Relaxed surfaces of Pr3CdN (Pm-3m)

Miller indices refer to the conventional cell with roughly a = 5.1 Å. A slab's termination, or an adsorbate's site, needn't be the most stable one. Unless it was free, the lattice is the bulk crystal's, which may come from another functional.

A (100) slab (3 Cd, 3 N and 9 Pr atoms), relaxed in r2SCAN with the first 5 atoms held:
15
Lattice="5.0808 0 0 0 5.0808 0 0 0 28.2619" pbc="T T F"
Cd 0 0 12.861
Pr 2.54 2.54 12.861
Pr 2.54 0 15.401
Pr 0 2.54 15.401
N 2.54 2.54 15.401
Pr 2.54 2.54 7.93
Cd 0 0 8.256
N 2.54 2.54 10.239
Pr 2.54 0 10.4
Pr 0 2.54 10.4
Pr 2.54 2.54 17.946
Cd 0 0 17.98
N 2.54 2.54 20.386
Pr 2.54 0 20.577
Pr 0 2.54 20.577

A (110) slab (4 Cd, 4 N and 12 Pr atoms), relaxed in r2SCAN with the first 8 atoms held:
20
Lattice="5.0808 0 0 0 7.1853 0 0 0 29.9305" pbc="T T F"
Cd 0 0 13.169
Pr 0 3.593 13.169
N 2.54 3.593 13.169
Pr 2.54 1.796 14.965
Pr 2.54 5.389 14.965
Pr 0 0 16.762
N 2.54 0 16.762
Cd 0 3.593 16.762
Pr 2.54 2.107 8.211
Pr 0 6.986 9.44
N 2.54 0.245 9.502
Cd 0 3.352 9.872
Pr 2.54 5.212 11.252
Pr 2.54 1.55 11.614
Pr 2.54 5.143 18.317
Pr 2.54 1.619 18.679
Cd 0 6.945 20.059
N 2.54 3.838 20.428
Pr 0 3.393 20.49
Pr 2.54 5.7 21.72

A (210) slab (12 Cd, 12 N and 36 Pr atoms), relaxed in r2SCAN:
60
Lattice="10.1615 0 0 0 11.3609 0 0 0 29.1931" pbc="T T F"
Pr 2.392 1.102 8.085
Cd 10.122 6.757 8.129
Pr 9.927 10.09 8.638
Pr 2.784 4.702 9.047
N 2.623 10.48 9.035
Pr 7.421 4.39 9.111
Pr 5.293 10.695 9.089
N 7.667 10.203 9.234
Pr 2.706 8.127 9.897
Cd 0.164 2.442 10.124
Cd 4.902 2.413 10.166
Pr 7.418 8.014 10.162
Pr 10.159 5.701 10.95
Pr 8.016 0.366 11.061
N 7.531 5.563 11.077
N 2.576 5.743 11.104
Pr 2.204 11.3 11.37
Pr 5.05 5.706 11.581
Cd 5.027 9.133 12.229
Cd 10.099 9.081 12.192
Pr 2.412 3.438 12.386
Pr 7.708 3.459 12.548
Pr 5.105 1.025 13.166
Pr 2.215 6.996 13.347
N 7.65 1.141 13.508
N 2.566 1.167 13.536
Pr 7.969 6.728 13.489
Pr 0.025 1.225 13.902
Pr 7.701 10.147 14.356
Cd 5.129 4.5 14.609
Cd 0.048 4.589 14.584
Pr 2.62 10.302 14.837
Pr 5.106 7.864 15.291
Pr 2.888 2.36 15.704
N 2.569 7.947 15.685
N 7.647 7.921 15.657
Pr 7.296 2.093 15.846
Pr 0.025 8.064 16.027
Pr 2.627 5.63 16.645
Pr 7.493 5.651 16.807
Cd 5.018 0.008 17.002
Cd 10.108 11.317 16.964
Pr 10.131 3.383 17.613
Pr 7.284 9.15 17.823
N 7.657 3.346 18.089
N 2.45 3.525 18.117
Pr 2.935 8.722 18.132
Pr 5.078 3.388 18.243
Pr 2.338 1.075 19.031
Cd 9.983 6.676 19.028
Cd 5.245 6.647 19.069
Pr 7.787 0.962 19.297
N 2.586 10.246 19.959
Pr 7.865 4.387 20.146
Pr 2.34 4.698 20.082
Pr 0.212 9.754 20.104
N 7.704 9.969 20.159
Pr 4.846 10.36 20.555
Cd 5.041 2.332 21.064
Pr 7.473 7.986 21.108

A (310) slab (7 Cd, 7 N and 21 Pr atoms), relaxed in r2SCAN with the first 15 atoms held:
35
Lattice="5.0808 0 0 0 16.0668 0 0 0 27.6101" pbc="T T F"
Cd 0 1.607 11.797
Pr 0 9.64 11.797
N 2.54 9.64 11.797
Pr 2.54 7.23 12.6
Pr 2.54 15.263 12.6
Pr 0 4.82 13.403
N 2.54 4.82 13.403
Cd 0 12.853 13.403
Pr 2.54 2.41 14.207
Pr 2.54 10.443 14.207
Pr 0 0 15.01
N 2.54 0 15.01
Cd 0 8.033 15.01
Pr 2.54 5.623 15.813
Pr 2.54 13.657 15.813
Pr 2.54 13.484 7.972
Cd 0 11.437 9.06
Pr 2.54 0.717 9.387
Pr 2.54 8.971 9.522
N 2.54 14.547 10.084
Pr 0 14.496 10.272
Cd 0 6.587 10.58
Pr 2.54 4.128 11.092
Pr 2.54 12.13 11.168
N 2.54 11.155 16.502
Cd 0 3.301 16.612
Pr 0 11.347 16.77
Pr 2.54 0.935 17.436
Pr 2.54 8.95 17.633
Cd 0 14.764 17.902
Pr 0 6.493 18.065
N 2.54 6.543 18.061
Pr 2.54 4.289 19.307
N 2.54 2.009 19.588
Pr 0 1.712 19.773
